Relaxed structures from a DFT study of MoO2Cl2 adsorbed on Si-terminated tetragonal MoSi2(112) precovered with 12.1 O per nm²

They can include metastable forms and reference structures, such as a clean host or a free molecule. Learned potentials proposed many of the starting structures, and made any amorphous part.

A slab (Cl2Mo25O17Si60, net moment 0.3 μB), relaxed in rev-vdW-DF2 with the first 48 atoms held:
104
Lattice="12.8556 0 0 -3.222 9.6417 0 0 0 27.5" pbc="T T F"
Si 3.178 3.18 6
Si 9.606 3.18 6
Si -0.039 6.394 6
Si 6.389 6.394 6
Si 3.172 9.608 6
Si 9.6 9.608 6
Si 5.609 2.397 6.673
Si 12.036 2.397 6.673
Si 2.392 5.611 6.673
Si 8.82 5.611 6.673
Si -0.825 8.825 6.673
Si 5.603 8.825 6.673
Mo 1.581 1.583 7.321
Mo 8.009 1.583 7.321
Mo 4.793 4.797 7.321
Mo 11.22 4.797 7.321
Mo 1.576 8.011 7.321
Mo 8.004 8.011 7.321
Si 3.982 0.769 7.968
Si 10.41 0.769 7.968
Si 0.765 3.983 7.968
Si 7.193 3.983 7.968
Si 3.977 7.197 7.968
Si 10.404 7.197 7.968
Si 3.196 3.199 8.641
Si 9.624 3.199 8.641
Si -0.02 6.413 8.641
Si 6.407 6.413 8.641
Si 3.191 9.627 8.641
Si 9.619 9.627 8.641
Mo 5.597 2.385 9.289
Mo 12.024 2.385 9.289
Mo 2.38 5.599 9.289
Mo 8.808 5.599 9.289
Mo -0.836 8.813 9.289
Mo 5.591 8.813 9.289
Si 1.57 1.571 9.937
Si 7.997 1.571 9.937
Si 4.781 4.785 9.937
Si 11.209 4.785 9.937
Si 1.564 7.999 9.937
Si 7.992 7.999 9.937
Si 4 0.787 10.609
Si 10.428 0.787 10.609
Si 0.784 4.001 10.609
Si 7.212 4.001 10.609
Si 3.995 7.215 10.609
Si 10.423 7.215 10.609
Mo 3.197 3.196 11.189
Mo 9.616 3.189 11.21
Mo -0.018 6.416 11.192
Mo 6.391 6.415 11.19
Mo 3.19 9.62 11.245
Mo 9.609 9.623 11.209
Si 5.57 8.807 11.949
Si 5.581 2.415 12.034
Si 12.014 2.381 12.013
Si 2.423 5.563 11.985
Si 8.783 5.617 11.987
Si -0.822 8.803 12.154
Si 8.092 1.647 12.544
Si 1.693 1.668 12.521
Si -1.538 4.869 12.497
Si 4.872 4.907 12.528
Si 1.623 8.095 12.54
Si 8.096 8.05 12.526
Mo 0.827 3.986 13.115
Mo 7.205 4.028 13.106
Mo 10.406 7.176 13.113
Mo 10.418 0.726 13.206
Mo 4.029 0.803 13.227
Mo 3.941 7.244 13.218
Si 5.743 8.722 14.445
Si 6.103 0.509 14.478
O 12.331 0.776 14.606
Si 10.102 2.709 14.604
Si 2.214 5.82 14.57
Si -2.822 9.013 14.564
O 9.118 4.039 14.739
O 0.513 5.55 14.683
O 3.99 2.663 14.795
O 4.033 8.963 14.794
Si -0.007 2.43 14.905
O 5.667 7.066 14.88
Si 5.648 3.206 14.963
Si 2.447 3.343 14.99
Si 6.618 5.627 15.019
Si 9.507 5.749 15.022
Si -0.839 6.576 14.983
Si -0.028 9.339 15.38
O 6.346 1.766 15.537
O 11.418 2.987 15.574
O 8.043 6.131 15.744
O 0.129 7.724 15.731
O 2.774 4.784 15.769
O -1.783 9.379 15.827
O 1.365 2.398 15.948
O 5.779 4.521 15.997
O 10.877 5.837 16.005
O 3.457 0.577 16.79
Mo 1.805 0.708 17.735
Cl 12.347 0.837 17.817
O -1.257 9.081 18.808
Cl 2.313 2.514 18.976

A slab (Cl2Mo25O17Si60, net moment 0.7 μB), relaxed in rev-vdW-DF2 with the first 48 atoms held:
104
Lattice="12.8556 0 0 -3.222 9.6417 0 0 0 27.5" pbc="T T F"
Si 3.178 3.18 6
Si 9.606 3.18 6
Si -0.039 6.394 6
Si 6.389 6.394 6
Si 3.172 9.608 6
Si 9.6 9.608 6
Si 5.609 2.397 6.673
Si 12.036 2.397 6.673
Si 2.392 5.611 6.673
Si 8.82 5.611 6.673
Si -0.825 8.825 6.673
Si 5.603 8.825 6.673
Mo 1.581 1.583 7.321
Mo 8.009 1.583 7.321
Mo 4.793 4.797 7.321
Mo 11.22 4.797 7.321
Mo 1.576 8.011 7.321
Mo 8.004 8.011 7.321
Si 3.982 0.769 7.968
Si 10.41 0.769 7.968
Si 0.765 3.983 7.968
Si 7.193 3.983 7.968
Si 3.977 7.197 7.968
Si 10.404 7.197 7.968
Si 3.196 3.199 8.641
Si 9.624 3.199 8.641
Si -0.02 6.413 8.641
Si 6.407 6.413 8.641
Si 3.191 9.627 8.641
Si 9.619 9.627 8.641
Mo 5.597 2.385 9.289
Mo 12.024 2.385 9.289
Mo 2.38 5.599 9.289
Mo 8.808 5.599 9.289
Mo -0.836 8.813 9.289
Mo 5.591 8.813 9.289
Si 1.57 1.571 9.937
Si 7.997 1.571 9.937
Si 4.781 4.785 9.937
Si 11.209 4.785 9.937
Si 1.564 7.999 9.937
Si 7.992 7.999 9.937
Si 4 0.787 10.609
Si 10.428 0.787 10.609
Si 0.784 4.001 10.609
Si 7.212 4.001 10.609
Si 3.995 7.215 10.609
Si 10.423 7.215 10.609
Mo 3.2 3.194 11.187
Mo 9.611 3.189 11.214
Mo -0.023 6.425 11.195
Mo 6.397 6.413 11.183
Mo 3.186 9.625 11.246
Mo 9.618 9.624 11.222
Si 5.584 2.443 11.989
Si 12.008 2.377 12.042
Si 2.428 5.569 12.001
Si 8.78 5.624 11.982
Si 5.588 8.799 11.984
Si -0.817 8.805 12.118
Si 1.684 1.679 12.521
Si -1.535 4.868 12.494
Si 4.874 4.91 12.53
Si 1.637 8.084 12.535
Si 8.083 8.055 12.542
Si 8.096 1.623 12.556
Mo 0.824 3.988 13.106
Mo 7.206 4.02 13.105
Mo 10.406 7.183 13.127
Mo 10.401 0.719 13.201
Mo 4.051 0.81 13.192
Mo 3.957 7.243 13.19
Si 6.204 0.573 14.33
Si 10.05 2.681 14.638
Si 2.216 5.834 14.575
Si -2.845 9.066 14.553
O 12.248 0.781 14.681
O 9.082 4.037 14.704
O 0.504 5.525 14.698
O 4.052 8.974 14.729
O 5.668 7.063 14.784
Si 5.811 8.791 14.786
Si -0.037 2.443 14.935
O 3.952 2.646 14.85
Si 5.601 3.206 14.957
Si 2.407 3.357 15.041
Si 6.595 5.629 14.99
Si 9.475 5.74 15.01
Si -0.873 6.5 15.002
Si -0.197 9.118 14.965
O 6.351 1.776 15.49
O 11.375 2.997 15.582
O -1.67 9.55 15.61
O 8.015 6.129 15.733
O 0.078 7.694 15.747
O 2.785 4.813 15.774
O 1.275 2.534 15.982
O 5.761 4.526 15.98
O 10.835 5.785 16.016
O 6.114 9.039 16.447
Cl 8.811 2.411 17.654
Mo 8.77 0.182 18.015
Cl 3.381 9.355 18.412
O 6.462 9.484 19.377

A slab (Cl2Mo25O17Si60, net moment 0.5 μB), relaxed in rev-vdW-DF2 with the first 48 atoms held:
104
Lattice="12.8556 0 0 -3.222 9.6417 0 0 0 27.5" pbc="T T F"
Si 3.178 3.18 6
Si 9.606 3.18 6
Si -0.039 6.394 6
Si 6.389 6.394 6
Si 3.172 9.608 6
Si 9.6 9.608 6
Si 5.609 2.397 6.673
Si 12.036 2.397 6.673
Si 2.392 5.611 6.673
Si 8.82 5.611 6.673
Si -0.825 8.825 6.673
Si 5.603 8.825 6.673
Mo 1.581 1.583 7.321
Mo 8.009 1.583 7.321
Mo 4.793 4.797 7.321
Mo 11.22 4.797 7.321
Mo 1.576 8.011 7.321
Mo 8.004 8.011 7.321
Si 3.982 0.769 7.968
Si 10.41 0.769 7.968
Si 0.765 3.983 7.968
Si 7.193 3.983 7.968
Si 3.977 7.197 7.968
Si 10.404 7.197 7.968
Si 3.196 3.199 8.641
Si 9.624 3.199 8.641
Si -0.02 6.413 8.641
Si 6.407 6.413 8.641
Si 3.191 9.627 8.641
Si 9.619 9.627 8.641
Mo 5.597 2.385 9.289
Mo 12.024 2.385 9.289
Mo 2.38 5.599 9.289
Mo 8.808 5.599 9.289
Mo -0.836 8.813 9.289
Mo 5.591 8.813 9.289
Si 1.57 1.571 9.937
Si 7.997 1.571 9.937
Si 4.781 4.785 9.937
Si 11.209 4.785 9.937
Si 1.564 7.999 9.937
Si 7.992 7.999 9.937
Si 4 0.787 10.609
Si 10.428 0.787 10.609
Si 0.784 4.001 10.609
Si 7.212 4.001 10.609
Si 3.995 7.215 10.609
Si 10.423 7.215 10.609
Mo 3.199 3.198 11.185
Mo 9.613 3.185 11.212
Mo -0.02 6.421 11.193
Mo 6.392 6.413 11.189
Mo 9.608 9.624 11.213
Mo 3.193 9.621 11.252
Si 5.583 8.803 11.943
Si 5.575 2.429 12.018
Si 12.018 2.38 12.024
Si 2.423 5.565 11.981
Si 8.781 5.614 11.987
Si -0.815 8.807 12.155
Si 1.692 1.677 12.523
Si -1.535 4.866 12.495
Si 4.871 4.907 12.529
Si 8.102 8.044 12.534
Si 1.625 8.099 12.549
Si 8.097 1.633 12.556
Mo 0.826 3.99 13.106
Mo 7.204 4.023 13.11
Mo 10.407 7.171 13.111
Mo 10.428 0.72 13.209
Mo 4.046 0.813 13.211
Mo 3.945 7.249 13.211
Si 6.189 0.567 14.364
Si 5.755 8.714 14.438
Si 2.216 5.823 14.547
Si -2.741 9.061 14.549
O 12.319 0.77 14.638
Si 10.1 2.699 14.609
O 9.112 4.03 14.732
O 0.512 5.547 14.68
O 3.967 2.652 14.842
O 4.05 8.97 14.773
Si -0.008 2.432 14.937
O 5.665 7.06 14.883
Si 5.621 3.203 14.967
Si 2.423 3.361 15.032
Si 6.614 5.62 15.02
Si 9.498 5.742 15.016
Si -0.855 6.553 14.982
Si -0.02 9.324 15.364
O 6.365 1.776 15.51
O 11.4 2.967 15.601
O 8.038 6.12 15.748
O -1.654 9.54 15.67
O 2.799 4.82 15.757
O 0.096 7.696 15.77
O 1.306 2.532 15.983
O 5.775 4.517 16
O 10.866 5.81 16.005
O 3.885 0.282 16.845
Cl 2.866 7.484 17.642
Mo 1.137 8.803 18.213
Cl -0.51 7.499 18.996
O 4.89 0.059 19.523

A slab (Cl2Mo25O17Si60, net moment 0.7 μB), relaxed in rev-vdW-DF2 with the first 48 atoms held:
104
Lattice="12.8556 0 0 -3.222 9.6417 0 0 0 27.5" pbc="T T F"
Si 3.178 3.18 6
Si 9.606 3.18 6
Si -0.039 6.394 6
Si 6.389 6.394 6
Si 3.172 9.608 6
Si 9.6 9.608 6
Si 5.609 2.397 6.673
Si 12.036 2.397 6.673
Si 2.392 5.611 6.673
Si 8.82 5.611 6.673
Si -0.825 8.825 6.673
Si 5.603 8.825 6.673
Mo 1.581 1.583 7.321
Mo 8.009 1.583 7.321
Mo 4.793 4.797 7.321
Mo 11.22 4.797 7.321
Mo 1.576 8.011 7.321
Mo 8.004 8.011 7.321
Si 3.982 0.769 7.968
Si 10.41 0.769 7.968
Si 0.765 3.983 7.968
Si 7.193 3.983 7.968
Si 3.977 7.197 7.968
Si 10.404 7.197 7.968
Si 3.196 3.199 8.641
Si 9.624 3.199 8.641
Si -0.02 6.413 8.641
Si 6.407 6.413 8.641
Si 3.191 9.627 8.641
Si 9.619 9.627 8.641
Mo 5.597 2.385 9.289
Mo 12.024 2.385 9.289
Mo 2.38 5.599 9.289
Mo 8.808 5.599 9.289
Mo -0.836 8.813 9.289
Mo 5.591 8.813 9.289
Si 1.57 1.571 9.937
Si 7.997 1.571 9.937
Si 4.781 4.785 9.937
Si 11.209 4.785 9.937
Si 1.564 7.999 9.937
Si 7.992 7.999 9.937
Si 4 0.787 10.609
Si 10.428 0.787 10.609
Si 0.784 4.001 10.609
Si 7.212 4.001 10.609
Si 3.995 7.215 10.609
Si 10.423 7.215 10.609
Mo 3.201 3.192 11.188
Mo 9.608 3.19 11.194
Mo -0.022 6.426 11.192
Mo 6.394 6.414 11.19
Mo 3.194 9.623 11.249
Mo 9.615 9.627 11.221
Si 5.599 2.428 11.998
Si 11.985 2.393 12.045
Si 2.423 5.559 11.987
Si 8.785 5.624 11.981
Si 5.582 8.808 11.966
Si -0.817 8.807 12.116
Si 1.676 1.683 12.523
Si -1.542 4.872 12.502
Si 4.874 4.904 12.527
Si 1.637 8.082 12.527
Si 8.091 8.06 12.537
Si 8.116 1.641 12.575
Mo 0.814 3.991 13.106
Mo 7.212 4.016 13.106
Mo 10.412 7.188 13.121
Mo 10.412 0.736 13.217
Mo 4.048 0.805 13.197
Mo 3.949 7.24 13.208
Si 6.15 0.521 14.409
Si 5.768 8.712 14.502
O 9.152 4.042 14.633
Si 2.219 5.811 14.557
Si -2.861 9.063 14.554
O 12.245 0.786 14.656
O 0.51 5.53 14.692
O 3.951 2.641 14.827
O 5.66 7.03 14.834
O 4.044 8.955 14.796
Si -0.064 2.456 14.951
Si 9.93 2.57 14.981
Si 5.607 3.184 14.96
Si 2.406 3.345 15.028
Si 6.611 5.595 15.004
Si 9.495 5.704 14.989
Si -0.869 6.5 14.998
Si -0.228 9.112 14.956
O 6.295 1.74 15.535
O -1.692 9.539 15.622
O 11.4 2.95 15.693
O 8.037 6.102 15.726
O 0.077 7.696 15.742
O 2.794 4.801 15.76
O 1.281 2.523 15.966
O 5.773 4.497 15.992
O 10.849 5.771 16.005
O 9.024 2.136 16.374
Cl 6.478 8.825 17.301
Mo 8.936 1.23 17.956
O 7.411 1.033 18.623
Cl 10.44 1.923 19.484

A slab (Cl2Mo25O17Si60, net moment 0.7 μB), relaxed in rev-vdW-DF2 with the first 48 atoms held:
104
Lattice="12.8556 0 0 -3.222 9.6417 0 0 0 27.5" pbc="T T F"
Si 3.178 3.18 6
Si 9.606 3.18 6
Si -0.039 6.394 6
Si 6.389 6.394 6
Si 3.172 9.608 6
Si 9.6 9.608 6
Si 5.609 2.397 6.673
Si 12.036 2.397 6.673
Si 2.392 5.611 6.673
Si 8.82 5.611 6.673
Si -0.825 8.825 6.673
Si 5.603 8.825 6.673
Mo 1.581 1.583 7.321
Mo 8.009 1.583 7.321
Mo 4.793 4.797 7.321
Mo 11.22 4.797 7.321
Mo 1.576 8.011 7.321
Mo 8.004 8.011 7.321
Si 3.982 0.769 7.968
Si 10.41 0.769 7.968
Si 0.765 3.983 7.968
Si 7.193 3.983 7.968
Si 3.977 7.197 7.968
Si 10.404 7.197 7.968
Si 3.196 3.199 8.641
Si 9.624 3.199 8.641
Si -0.02 6.413 8.641
Si 6.407 6.413 8.641
Si 3.191 9.627 8.641
Si 9.619 9.627 8.641
Mo 5.597 2.385 9.289
Mo 12.024 2.385 9.289
Mo 2.38 5.599 9.289
Mo 8.808 5.599 9.289
Mo -0.836 8.813 9.289
Mo 5.591 8.813 9.289
Si 1.57 1.571 9.937
Si 7.997 1.571 9.937
Si 4.781 4.785 9.937
Si 11.209 4.785 9.937
Si 1.564 7.999 9.937
Si 7.992 7.999 9.937
Si 4 0.787 10.609
Si 10.428 0.787 10.609
Si 0.784 4.001 10.609
Si 7.212 4.001 10.609
Si 3.995 7.215 10.609
Si 10.423 7.215 10.609
Mo 3.2 3.194 11.187
Mo 9.611 3.189 11.213
Mo -0.023 6.425 11.195
Mo 6.397 6.413 11.183
Mo 3.186 9.625 11.245
Mo 9.618 9.624 11.222
Si 5.585 2.442 11.99
Si 12.008 2.378 12.042
Si 2.428 5.569 12.001
Si 8.78 5.624 11.983
Si 5.587 8.799 11.984
Si -0.816 8.805 12.118
Si 1.684 1.679 12.522
Si -1.535 4.869 12.494
Si 4.875 4.91 12.53
Si 1.637 8.084 12.534
Si 8.083 8.056 12.542
Si 8.096 1.623 12.555
Mo 0.825 3.988 13.105
Mo 7.206 4.02 13.105
Mo 10.406 7.184 13.126
Mo 10.401 0.719 13.201
Mo 4.052 0.81 13.194
Mo 3.958 7.243 13.19
Si 6.201 0.571 14.338
Si 10.05 2.681 14.639
Si 2.216 5.835 14.575
Si -2.846 9.066 14.553
O 12.248 0.781 14.681
O 9.083 4.038 14.704
O 0.505 5.525 14.698
O 4.053 8.974 14.731
O 3.953 2.646 14.849
O 5.668 7.063 14.784
Si 5.812 8.791 14.787
Si -0.036 2.443 14.934
Si 5.602 3.206 14.958
Si 2.408 3.357 15.04
Si 6.595 5.629 14.99
Si 9.475 5.741 15.009
Si -0.873 6.5 15.002
Si -0.198 9.118 14.965
O 6.349 1.775 15.496
O 11.377 2.999 15.581
O -1.671 9.549 15.611
O 8.016 6.129 15.733
O 0.078 7.694 15.746
O 2.785 4.813 15.774
O 1.276 2.533 15.981
O 5.761 4.526 15.98
O 10.835 5.785 16.016
O 6.121 9.037 16.447
Cl 8.83 2.413 17.646
Mo 8.802 0.185 18.021
Cl 3.419 9.366 18.455
O 6.516 9.497 19.371

A slab (Cl2Mo25O17Si60), relaxed in rev-vdW-DF2 with the first 48 atoms held:
104
Lattice="12.8556 0 0 -3.222 9.6417 0 0 0 27.5" pbc="T T F"
Si 3.178 3.18 6
Si 9.606 3.18 6
Si -0.039 6.394 6
Si 6.389 6.394 6
Si 3.172 9.608 6
Si 9.6 9.608 6
Si 5.609 2.397 6.673
Si 12.036 2.397 6.673
Si 2.392 5.611 6.673
Si 8.82 5.611 6.673
Si -0.825 8.825 6.673
Si 5.603 8.825 6.673
Mo 1.581 1.583 7.321
Mo 8.009 1.583 7.321
Mo 4.793 4.797 7.321
Mo 11.22 4.797 7.321
Mo 1.576 8.011 7.321
Mo 8.004 8.011 7.321
Si 3.982 0.769 7.968
Si 10.41 0.769 7.968
Si 0.765 3.983 7.968
Si 7.193 3.983 7.968
Si 3.977 7.197 7.968
Si 10.404 7.197 7.968
Si 3.196 3.199 8.641
Si 9.624 3.199 8.641
Si -0.02 6.413 8.641
Si 6.407 6.413 8.641
Si 3.191 9.627 8.641
Si 9.619 9.627 8.641
Mo 5.597 2.385 9.289
Mo 12.024 2.385 9.289
Mo 2.38 5.599 9.289
Mo 8.808 5.599 9.289
Mo -0.836 8.813 9.289
Mo 5.591 8.813 9.289
Si 1.57 1.571 9.937
Si 7.997 1.571 9.937
Si 4.781 4.785 9.937
Si 11.209 4.785 9.937
Si 1.564 7.999 9.937
Si 7.992 7.999 9.937
Si 4 0.787 10.609
Si 10.428 0.787 10.609
Si 0.784 4.001 10.609
Si 7.212 4.001 10.609
Si 3.995 7.215 10.609
Si 10.423 7.215 10.609
Mo 3.201 3.194 11.187
Mo 9.616 3.192 11.211
Mo -0.022 6.423 11.19
Mo 6.394 6.415 11.188
Mo 3.19 9.619 11.236
Mo 9.612 9.622 11.208
Si 5.574 8.804 11.942
Si 5.596 2.418 12.014
Si 12.011 2.38 12.017
Si 2.419 5.559 11.98
Si 8.783 5.628 12.013
Si -0.844 8.812 12.127
Si 8.091 1.646 12.543
Si 1.686 1.673 12.524
Si -1.543 4.887 12.496
Si 4.869 4.904 12.521
Si 1.629 8.083 12.519
Si 8.112 8.054 12.549
Mo 0.826 3.979 13.099
Mo 7.201 4.021 13.111
Mo 10.41 0.724 13.21
Mo 4.042 0.795 13.195
Mo 3.941 7.24 13.209
Mo 10.407 7.203 13.161
Si 5.736 8.713 14.425
Si 6.083 0.488 14.497
Si 2.209 5.796 14.55
O 12.286 0.798 14.603
Si 10.087 2.696 14.601
O 9.081 4.016 14.731
O 0.502 5.492 14.702
O 3.955 2.621 14.838
O 5.666 7.046 14.848
O 4.026 8.95 14.794
Si -0.021 2.418 14.914
Si 9.819 8.943 14.932
Si -0.349 9.053 14.863
Si 5.612 3.172 14.965
Si 2.416 3.335 15.031
Si 6.586 5.592 15.006
Si 9.473 5.715 15.003
Si -0.867 6.475 14.999
O 6.316 1.739 15.566
O 11.393 2.992 15.572
O 0.078 7.683 15.703
O -1.684 9.532 15.704
O 2.799 4.795 15.756
O 8.009 6.064 15.817
O 1.284 2.52 15.97
O 5.748 4.496 15.992
O 10.835 5.765 16.018
O 8.883 8.516 16.333
Cl 5.996 7.574 17.928
Mo 8.233 7.814 17.866
Cl 9.187 5.983 18.74
O 8.513 8.945 19.067
